Relaxed structures: bilayer CrPS4

The layers stand free in vacuum.

One layer alone (2 Cr, 2 P and 8 S atoms), relaxed in r2SCAN+rVV10:
12
Lattice="6.5339 0.0232 0 -4.0568 6.0231 0 0 0 25.92" pbc="T T F"
S 4.376 0.901 14.202
S 2.48 3.716 14.202
S 1.109 0.747 14.871
P 2.837 1.911 15.026
S -0.706 3.902 15.169
Cr -0.851 1.652 16.051
Cr -2.846 4.614 16.051
S 3.544 2.387 16.932
P 0 4.378 17.075
S 1.728 5.542 17.23
S 0.358 2.572 17.899
S -1.539 5.388 17.899
